Relaxed point defects in Co2Ir (Cm)

Each is one defect in a periodic cell, named by the atoms that it adds and removes. Nearby atoms may have rearranged, and its site needn't be the most stable one. Unless it was free, the lattice is the bulk crystal's, which may come from another functional.

Cu in place of one Co atom (Co39CuIr20, net moment 85.8 μB), relaxed in r2SCAN:
60
Lattice="-3.1958 6.5951 -5.8848 -6.3916 0 -11.7695 -9.4062 0 0.0154" pbc="T T T"
Ir -11.049 5.271 -15.979
Co -8.53 5.269 -15.625
Co -9.994 3.953 -14.058
Co -14.688 2.638 -14.045
Co -14.69 5.276 -14.042
Co -12.116 2.633 -13.702
Co -16.816 3.947 -13.691
Co -12.157 5.264 -13.704
Ir -13.655 1.321 -12.117
Ir -8.95 2.634 -12.122
Ir -13.655 3.957 -12.119
Ir -8.951 5.273 -12.125
Co -11.089 1.317 -11.762
Co -15.796 2.639 -11.755
Co -6.392 5.275 -11.763
Co -11.097 3.947 -11.748
Ir -12.548 0 -10.095
Ir -7.854 1.324 -10.094
Ir -12.565 2.637 -10.085
Ir -7.86 3.965 -10.104
Ir -12.559 5.276 -10.088
Co -10.049 0 -9.718
Co -5.334 1.326 -9.74
Co -10.054 2.643 -9.717
Co -5.358 3.959 -9.707
Co -10.057 5.276 -9.709
Cu -6.803 0 -8.16
Co -11.494 1.319 -8.158
Co -6.798 2.642 -8.174
Co -11.492 3.957 -8.16
Co -6.795 5.292 -8.164
Co -13.618 0 -7.809
Co -8.961 1.331 -7.819
Co -13.62 2.648 -7.806
Co -8.921 3.963 -7.818
Co -13.63 5.277 -7.812
Ir -10.467 0 -6.224
Ir -5.755 1.322 -6.24
Ir -10.459 2.638 -6.234
Ir -5.754 3.961 -6.237
Ir -10.46 5.274 -6.232
Co -7.907 0 -5.857
Co -3.196 1.32 -5.878
Co -7.901 2.648 -5.863
Co -12.601 3.956 -5.87
Co -7.893 5.278 -5.877
Ir -4.666 0 -4.213
Ir -9.363 1.319 -4.203
Ir -4.664 2.63 -4.219
Ir -9.369 3.958 -4.201
Co -2.159 0 -3.836
Co -6.861 1.319 -3.825
Co -2.163 2.636 -3.822
Co -6.858 3.952 -3.832
Co -8.306 0 -2.269
Co -3.6 1.303 -2.279
Co -5.736 0 -1.939
Co -10.434 1.318 -1.928
Ir -2.554 0 -0.355
Co -9.404 0 0.016

Cu in place of one Ir atom (Co40CuIr19, net moment 86.8 μB), relaxed in r2SCAN:
60
Lattice="-3.1958 6.5951 -5.8848 -6.3916 0 -11.7695 -9.4062 0 0.0154" pbc="T T T"
Ir -11.051 5.275 -15.974
Co -8.539 5.28 -15.606
Co -14.696 2.629 -14.055
Co -10.001 3.963 -14.045
Co -14.678 5.298 -14.014
Co -12.123 2.639 -13.705
Co -16.82 3.963 -13.696
Co -12.125 5.298 -13.689
Ir -13.65 1.331 -12.117
Ir -8.947 2.64 -12.126
Ir -13.652 3.988 -12.121
Ir -8.949 5.278 -12.122
Co -11.088 1.323 -11.755
Co -15.792 2.639 -11.752
Co -11.089 3.961 -11.753
Co -15.789 0.003 -11.747
Co -15.78 5.297 -11.748
Ir -12.544 0.002 -10.078
Ir -7.856 1.325 -10.088
Ir -12.555 2.641 -10.088
Ir -7.845 3.964 -10.103
Ir -12.56 5.292 -10.096
Co -10.039 0.002 -9.72
Co -5.343 1.319 -9.721
Co -10.049 2.642 -9.706
Co -5.345 3.956 -9.718
Co -10.055 5.28 -9.709
Co -6.771 0.002 -8.176
Co -6.806 2.636 -8.159
Co -11.501 3.971 -8.17
Co -6.785 5.283 -8.169
Co -11.483 1.302 -8.13
Co -13.642 0.003 -7.813
Co -8.929 1.301 -7.804
Co -13.624 2.637 -7.811
Co -8.927 3.961 -7.82
Co -13.631 5.278 -7.812
Cu -10.449 0.003 -6.214
Ir -5.754 1.321 -6.238
Ir -10.456 2.612 -6.236
Ir -5.752 3.959 -6.241
Ir -10.455 5.269 -6.232
Co -7.91 0.002 -5.894
Co -12.585 1.302 -5.863
Co -7.893 2.639 -5.868
Co -12.597 3.961 -5.867
Co -7.893 5.276 -5.87
Ir -4.666 0.002 -4.208
Ir -9.364 1.307 -4.212
Ir -4.65 2.636 -4.219
Ir -9.36 3.959 -4.203
Co -2.161 0.002 -3.839
Co -6.859 1.32 -3.824
Co -2.149 2.643 -3.833
Co -6.853 3.958 -3.822
Co -8.303 0.003 -2.267
Co -3.589 1.317 -2.284
Co -5.733 0.003 -1.928
Co -10.435 1.322 -1.927
Ir -2.553 0.002 -0.356

Si in place of one Co atom (Co39Ir20Si, net moment 84 μB), relaxed in r2SCAN:
60
Lattice="-3.1958 6.5951 -5.8848 -6.3916 0 -11.7695 -9.4062 0 0.0154" pbc="T T T"
Ir -11.029 5.273 -15.936
Co -8.508 5.273 -15.597
Co -14.689 2.629 -14.047
Co -9.984 3.863 -14.049
Co -14.684 5.268 -14.047
Co -12.132 2.624 -13.712
Co -16.817 3.912 -13.692
Co -12.16 5.263 -13.681
Ir -8.974 5.269 -12.169
Ir -13.657 1.319 -12.112
Ir -8.943 2.62 -12.103
Ir -13.661 3.952 -12.121
Co -6.389 0 -11.755
Co -11.088 1.316 -11.768
Co -6.387 2.628 -11.754
Co -11.101 3.927 -11.754
Co -6.404 5.271 -11.772
Ir -12.546 0 -10.096
Ir -7.833 1.322 -10.051
Ir -12.561 2.639 -10.085
Ir -7.865 3.976 -10.114
Ir -12.56 5.278 -10.093
Co -10.05 0 -9.706
Co -5.313 1.322 -9.712
Co -10.053 2.643 -9.711
Co -5.356 3.966 -9.727
Co -10.06 5.282 -9.731
Si -6.795 0 -8.176
Co -11.488 1.327 -8.162
Co -6.788 2.732 -8.165
Co -11.493 3.966 -8.162
Co -6.791 5.296 -8.161
Co -13.569 0 -7.81
Co -8.964 1.332 -7.796
Co -13.622 2.683 -7.808
Co -8.936 3.971 -7.827
Co -13.637 5.287 -7.813
Ir -5.778 1.326 -6.284
Ir -10.478 0 -6.228
Ir -10.466 2.643 -6.236
Ir -5.747 3.975 -6.219
Ir -10.461 5.276 -6.227
Co -7.934 0 -5.887
Co -3.208 1.324 -5.887
Co -7.905 2.668 -5.869
Co -3.191 3.967 -5.87
Co -7.892 5.279 -5.883
Ir -4.677 0 -4.229
Ir -9.364 1.317 -4.208
Ir -4.669 2.62 -4.229
Ir -9.365 3.956 -4.2
Co -2.161 0 -3.84
Co -6.865 1.313 -3.847
Co -2.16 2.629 -3.842
Co -6.857 3.952 -3.826
Co -8.302 0 -2.271
Co -3.595 1.299 -2.276
Co -5.747 0 -1.942
Co -10.442 1.308 -1.929
Ir -2.546 0 -0.326

Si in place of one Ir atom (Co40Ir19Si, net moment 85.4 μB), relaxed in r2SCAN:
60
Lattice="-3.1958 6.5951 -5.8848 -6.3916 0 -11.7695 -9.4062 0 0.0154" pbc="T T T"
Ir -11.053 5.272 -15.978
Co -8.54 5.279 -15.611
Co -14.702 2.633 -14.059
Co -10.007 3.963 -14.048
Co -14.687 5.312 -14.023
Co -12.134 2.65 -13.713
Co -16.818 3.966 -13.693
Co -12.122 5.304 -13.697
Ir -13.659 1.337 -12.124
Ir -8.951 2.639 -12.129
Ir -13.657 3.999 -12.119
Ir -8.948 5.276 -12.126
Co -11.094 1.321 -11.762
Co -6.393 2.644 -11.773
Co -11.088 3.953 -11.756
Co -15.792 0 -11.747
Co -15.782 5.322 -11.737
Ir -12.55 0 -10.091
Ir -7.857 1.323 -10.093
Ir -12.558 2.637 -10.09
Ir -7.85 3.963 -10.104
Ir -12.564 5.277 -10.096
Co -10.049 0 -9.733
Co -5.345 1.316 -9.726
Co -10.048 2.636 -9.712
Co -5.351 3.942 -9.711
Co -10.06 5.283 -9.709
Co -6.797 0 -8.165
Co -6.811 2.632 -8.163
Co -11.506 3.962 -8.174
Co -6.798 5.277 -8.163
Co -11.491 1.283 -8.138
Co -13.65 0 -7.827
Co -8.927 1.291 -7.813
Co -13.622 2.63 -7.808
Co -8.938 3.946 -7.828
Co -13.634 5.279 -7.813
Si -10.428 0 -6.17
Ir -5.752 1.319 -6.241
Ir -10.462 2.596 -6.234
Ir -5.755 3.956 -6.244
Ir -10.463 5.258 -6.24
Co -7.901 0 -5.902
Co -12.587 1.274 -5.852
Co -7.893 2.642 -5.871
Co -3.197 3.951 -5.889
Co -7.898 5.274 -5.878
Ir -4.669 0 -4.208
Ir -9.368 1.318 -4.211
Ir -4.654 2.632 -4.22
Ir -9.362 3.958 -4.205
Co -2.178 0 -3.825
Co -6.864 1.313 -3.824
Co -2.155 2.653 -3.826
Co -6.852 3.959 -3.827
Co -8.315 0 -2.273
Co -3.602 1.319 -2.278
Co -5.734 0 -1.927
Co -10.438 1.316 -1.928
Ir -2.554 0 -0.356

Ga in place of one Co atom (Co39GaIr20, net moment 84.3 μB), relaxed in r2SCAN:
60
Lattice="-3.1958 6.5951 -5.8848 -6.3916 0 -11.7695 -9.4062 0 0.0154" pbc="T T T"
Ir -11.061 5.277 -15.983
Co -8.573 5.24 -15.638
Co -10.001 3.937 -14.051
Co -14.629 5.239 -14.063
Co -14.69 2.621 -14.039
Co -12.122 2.634 -13.704
Co -16.816 3.901 -13.691
Co -12.125 5.269 -13.701
Ir -13.649 1.316 -12.115
Ir -8.956 2.628 -12.128
Ir -13.651 3.95 -12.112
Ir -8.97 5.265 -12.13
Co -11.098 1.304 -11.752
Co -6.388 2.621 -11.756
Co -11.091 3.951 -11.754
Co -6.376 5.245 -11.739
Ir -12.567 0 -10.066
Ir -7.865 1.318 -10.099
Ir -12.556 2.641 -10.088
Ir -7.86 3.956 -10.099
Ir -12.562 5.278 -10.088
Co -5.377 1.355 -9.754
Co -10.059 0 -9.703
Co -10.05 2.646 -9.705
Co -5.353 3.963 -9.727
Co -10.053 5.275 -9.718
Co -6.851 0 -8.16
Co -11.433 1.356 -8.178
Co -6.806 2.658 -8.166
Co -11.495 3.974 -8.155
Co -6.799 5.283 -8.168
Ga -13.622 0 -7.789
Co -8.929 1.326 -7.816
Co -13.621 2.694 -7.806
Co -8.926 3.961 -7.819
Co -13.636 5.296 -7.816
Ir -10.463 0 -6.234
Ir -5.774 1.331 -6.246
Ir -10.455 2.646 -6.227
Ir -5.76 3.967 -6.243
Ir -10.453 5.279 -6.23
Co -7.904 0 -5.866
Co -3.18 1.35 -5.854
Co -7.895 2.644 -5.869
Co -3.192 3.974 -5.871
Co -7.903 5.291 -5.867
Ir -4.663 0 -4.225
Ir -9.367 1.318 -4.203
Ir -4.664 2.64 -4.214
Ir -9.36 3.954 -4.204
Co -2.16 0 -3.844
Co -6.857 1.32 -3.833
Co -2.157 2.632 -3.842
Co -6.854 3.949 -3.82
Co -8.293 0 -2.276
Co -3.603 1.312 -2.284
Co -5.729 0 -1.946
Co -10.44 1.299 -1.931
Ir -2.563 0 -0.354
Co -9.402 0 0.014

Ga in place of one Ir atom (Co40GaIr19, net moment 85.8 μB), relaxed in r2SCAN:
60
Lattice="-3.1958 6.5951 -5.8848 -6.3916 0 -11.7695 -9.4062 0 0.0154" pbc="T T T"
Ir -11.047 5.275 -15.979
Co -8.538 5.281 -15.607
Co -14.694 2.63 -14.058
Co -9.998 3.962 -14.048
Co -14.696 5.283 -14.034
Co -12.129 2.637 -13.709
Co -16.82 3.959 -13.698
Co -12.094 5.275 -13.703
Ir -13.653 1.335 -12.119
Ir -8.949 2.64 -12.126
Ir -13.653 3.979 -12.119
Ir -8.946 5.276 -12.125
Co -11.089 1.323 -11.755
Co -15.797 2.641 -11.757
Co -11.086 3.955 -11.753
Co -6.394 5.29 -11.755
Co -15.787 0.002 -11.745
Ir -12.545 0.002 -10.083
Ir -7.852 1.325 -10.095
Ir -12.557 2.64 -10.09
Ir -7.848 3.963 -10.1
Ir -12.552 5.278 -10.081
Co -10.041 0.002 -9.713
Co -5.342 1.319 -9.722
Co -10.046 2.643 -9.711
Co -5.347 3.952 -9.716
Co -10.051 5.286 -9.708
Co -6.794 0.002 -8.163
Co -6.802 2.638 -8.163
Co -11.499 3.97 -8.173
Co -6.789 5.279 -8.164
Co -11.5 1.317 -8.149
Co -13.639 0.002 -7.818
Co -8.898 1.326 -7.818
Co -13.624 2.64 -7.813
Co -8.934 3.963 -7.824
Co -13.632 5.281 -7.807
Ga -10.443 0.002 -6.217
Ir -5.751 1.324 -6.241
Ir -10.458 2.621 -6.234
Ir -5.753 3.959 -6.241
Ir -10.457 5.265 -6.234
Co -7.881 0.002 -5.886
Co -3.198 1.31 -5.87
Co -7.891 2.644 -5.868
Co -12.602 3.959 -5.872
Co -7.893 5.277 -5.87
Ir -4.658 0.002 -4.21
Ir -9.356 1.321 -4.196
Ir -4.652 2.637 -4.215
Ir -9.361 3.959 -4.205
Co -2.172 0.002 -3.807
Co -6.856 1.314 -3.823
Co -2.151 2.647 -3.831
Co -6.85 3.958 -3.826
Co -8.303 0.002 -2.27
Co -3.594 1.321 -2.279
Co -5.73 0.003 -1.923
Co -10.436 1.318 -1.922
Ir -2.555 0.002 -0.351

Li in place of one Co atom (Co39Ir20Li, net moment 85.2 μB), relaxed in r2SCAN:
60
Lattice="-3.1958 6.5951 -5.8848 -6.3916 0 -11.7695 -9.4062 0 0.0154" pbc="T T T"
Ir -11.041 5.278 -15.983
Co -8.543 5.277 -15.602
Co -14.703 2.614 -14.046
Co -9.984 3.935 -14.048
Co -14.759 5.251 -14.015
Co -12.123 2.617 -13.705
Co -16.821 3.939 -13.692
Co -12.073 5.208 -13.682
Ir -13.667 1.314 -12.115
Ir -8.963 2.627 -12.106
Ir -13.656 3.949 -12.123
Ir -8.951 5.273 -12.13
Co -6.396 0 -11.765
Co -11.115 1.319 -11.812
Co -6.394 2.636 -11.757
Co -11.09 3.96 -11.751
Co -15.785 5.277 -11.751
Ir -12.562 0 -10.077
Ir -7.846 1.317 -10.098
Ir -12.548 2.632 -10.098
Ir -7.857 3.964 -10.096
Ir -12.564 5.277 -10.099
Li -10.047 0 -9.71
Co -5.348 1.318 -9.717
Co -5.345 3.952 -9.727
Co -10.056 5.306 -9.72
Co -10.041 2.681 -9.648
Co -6.826 0 -8.161
Co -6.789 2.66 -8.163
Co -11.507 3.981 -8.161
Co -6.776 5.284 -8.177
Co -11.563 1.344 -8.13
Co -13.639 0 -7.812
Co -8.877 1.387 -7.797
Co -13.626 2.656 -7.807
Co -8.928 3.978 -7.82
Co -13.648 5.289 -7.818
Ir -10.436 0 -6.287
Ir -5.755 1.322 -6.245
Ir -10.46 2.647 -6.238
Ir -5.767 3.968 -6.222
Ir -10.471 5.281 -6.231
Co -7.894 0 -5.867
Co -12.589 1.319 -5.866
Co -7.894 2.635 -5.866
Co -3.198 3.96 -5.872
Co -7.919 5.276 -5.927
Ir -4.656 0 -4.219
Ir -9.368 1.318 -4.214
Ir -4.662 2.632 -4.211
Ir -9.352 3.963 -4.213
Co -2.145 0 -3.867
Co -6.86 1.289 -3.835
Co -2.15 2.644 -3.842
Co -6.845 3.914 -3.763
Co -8.306 0 -2.278
Co -3.581 1.311 -2.292
Co -5.732 0 -1.941
Co -10.452 1.306 -1.933
Ir -2.554 0 -0.348

Li in place of one Ir atom (Co40Ir19Li, net moment 86.7 μB), relaxed in r2SCAN:
60
Lattice="-3.1958 6.5951 -5.8848 -6.3916 0 -11.7695 -9.4062 0 0.0154" pbc="T T T"
Ir -11.049 5.275 -15.975
Co -8.537 5.279 -15.603
Co -14.7 2.619 -14.062
Co -9.998 3.959 -14.047
Co -14.691 5.279 -14.016
Co -12.126 2.627 -13.707
Co -16.824 3.953 -13.7
Co -12.102 5.28 -13.685
Ir -13.653 1.327 -12.119
Ir -8.952 2.64 -12.123
Ir -13.653 3.989 -12.129
Ir -8.947 5.276 -12.125
Co -15.795 2.637 -11.757
Co -11.094 3.965 -11.755
Co -15.791 0.002 -11.744
Co -11.09 1.322 -11.748
Co -15.78 5.29 -11.743
Ir -12.542 0.002 -10.074
Ir -7.854 1.325 -10.09
Ir -12.558 2.644 -10.093
Ir -7.847 3.963 -10.102
Ir -12.563 5.295 -10.104
Co -10.037 0.003 -9.679
Co -5.341 1.32 -9.718
Co -10.049 2.649 -9.705
Co -5.343 3.966 -9.731
Co -10.053 5.286 -9.712
Co -6.777 0.002 -8.173
Co -6.802 2.641 -8.162
Co -11.504 3.981 -8.177
Co -6.787 5.281 -8.166
Co -11.496 1.32 -8.131
Co -13.619 0.002 -7.801
Co -8.906 1.321 -7.8
Co -13.628 2.647 -7.816
Co -8.93 3.973 -7.822
Co -13.634 5.283 -7.812
Li -10.437 0.003 -6.204
Ir -5.751 1.323 -6.24
Ir -10.457 2.611 -6.244
Ir -5.756 3.96 -6.238
Ir -10.458 5.273 -6.234
Co -7.901 0.002 -5.896
Co -12.584 1.31 -5.858
Co -7.898 2.634 -5.87
Co -12.599 3.963 -5.872
Co -7.894 5.278 -5.864
Ir -4.66 0.002 -4.213
Ir -9.368 1.304 -4.219
Ir -4.651 2.637 -4.218
Ir -9.362 3.956 -4.208
Co -2.166 0.002 -3.828
Co -6.858 1.314 -3.827
Co -2.147 2.633 -3.846
Co -6.853 3.952 -3.82
Co -8.307 0.002 -2.273
Co -3.591 1.319 -2.282
Co -5.727 0.002 -1.927
Co -10.438 1.317 -1.927
Ir -2.557 0.002 -0.35

Fe in place of one Co atom (Co39FeIr20, net moment 88.1 μB), relaxed in r2SCAN:
60
Lattice="-3.1958 6.5951 -5.8848 -6.3916 0 -11.7695 -9.4062 0 0.0154" pbc="T T T"
Ir -11.039 5.272 -15.986
Co -8.546 5.266 -15.597
Co -9.986 3.947 -14.051
Co -14.699 2.627 -14.043
Co -14.741 5.254 -14.024
Co -12.118 2.614 -13.699
Co -16.841 3.944 -13.697
Co -12.095 5.253 -13.688
Ir -13.659 1.317 -12.119
Ir -8.957 2.633 -12.118
Ir -13.655 3.954 -12.125
Ir -8.951 5.274 -12.127
Co -6.395 0 -11.756
Co -11.096 1.322 -11.764
Co -15.794 2.643 -11.757
Co -11.095 3.954 -11.762
Co -6.389 5.276 -11.757
Ir -12.581 0 -10.087
Ir -7.844 1.323 -10.101
Ir -12.553 2.636 -10.092
Ir -7.855 3.958 -10.095
Ir -12.561 5.277 -10.098
Fe -10.06 0 -9.657
Co -5.35 1.329 -9.712
Co -10.052 2.658 -9.71
Co -5.345 3.958 -9.729
Co -10.053 5.273 -9.712
Co -6.802 0 -8.168
Co -6.79 2.648 -8.166
Co -11.503 3.968 -8.158
Co -6.785 5.281 -8.172
Co -11.545 1.342 -8.14
Co -13.626 0 -7.808
Co -8.899 1.342 -7.803
Co -13.645 2.652 -7.812
Co -8.922 3.982 -7.814
Co -13.631 5.279 -7.819
Ir -10.453 0 -6.263
Ir -5.756 1.321 -6.242
Ir -10.459 2.641 -6.24
Ir -5.762 3.962 -6.233
Ir -10.463 5.278 -6.234
Co -7.896 0 -5.875
Co -3.193 1.319 -5.872
Co -7.899 2.641 -5.877
Co -12.598 3.952 -5.872
Co -7.9 5.274 -5.879
Ir -4.662 0 -4.213
Ir -9.365 1.318 -4.214
Ir -4.659 2.637 -4.21
Ir -9.357 3.959 -4.207
Co -2.149 0 -3.851
Co -6.857 1.322 -3.827
Co -2.149 2.637 -3.844
Co -6.856 3.937 -3.825
Co -8.306 0 -2.279
Co -3.589 1.314 -2.287
Co -5.733 0 -1.937
Co -10.435 1.317 -1.934
Ir -2.551 0 -0.358

Fe in place of one Ir atom (Co40FeIr19, net moment 89.3 μB), relaxed in r2SCAN:
60
Lattice="-3.1958 6.5951 -5.8848 -6.3916 0 -11.7695 -9.4062 0 0.0154" pbc="T T T"
Ir -11.051 5.275 -15.978
Co -8.542 5.277 -15.595
Co -14.701 2.621 -14.057
Co -9.991 3.952 -14.055
Co -14.69 5.285 -14.03
Co -12.126 2.629 -13.709
Co -16.819 3.956 -13.689
Co -12.104 5.268 -13.677
Ir -13.657 1.32 -12.12
Ir -8.956 2.638 -12.124
Ir -13.658 3.967 -12.123
Ir -8.95 5.275 -12.13
Co -6.391 0 -11.763
Co -11.093 1.316 -11.753
Co -6.394 2.633 -11.768
Co -11.099 3.961 -11.754
Co -15.774 5.293 -11.727
Ir -12.553 0 -10.084
Ir -7.855 1.32 -10.094
Ir -12.56 2.639 -10.091
Ir -7.857 3.959 -10.099
Ir -12.577 5.293 -10.12
Co -10.05 0 -9.668
Co -5.346 1.318 -9.71
Co -10.05 2.637 -9.7
Co -5.347 3.959 -9.729
Co -10.061 5.28 -9.715
Co -6.797 0 -8.165
Co -6.795 2.643 -8.17
Co -11.506 3.974 -8.173
Co -6.8 5.279 -8.162
Co -11.494 1.31 -8.145
Co -13.609 0 -7.794
Co -8.908 1.327 -7.793
Co -13.623 2.639 -7.804
Co -8.93 3.967 -7.824
Co -13.636 5.281 -7.82
Fe -10.474 0 -6.297
Ir -5.754 1.32 -6.245
Ir -10.462 2.629 -6.239
Ir -5.76 3.958 -6.239
Ir -10.462 5.275 -6.235
Co -7.905 0 -5.894
Co -7.903 2.634 -5.87
Co -3.198 3.962 -5.883
Co -7.898 5.279 -5.868
Co -12.578 1.302 -5.842
Ir -4.663 0 -4.217
Ir -9.381 1.302 -4.235
Ir -4.661 2.636 -4.214
Ir -9.364 3.956 -4.206
Co -2.171 0 -3.836
Co -6.865 1.315 -3.83
Co -2.151 2.636 -3.844
Co -6.854 3.958 -3.815
Co -8.319 0 -2.278
Co -3.604 1.316 -2.277
Co -5.73 0 -1.937
Co -10.44 1.314 -1.935
Ir -2.56 0 -0.35
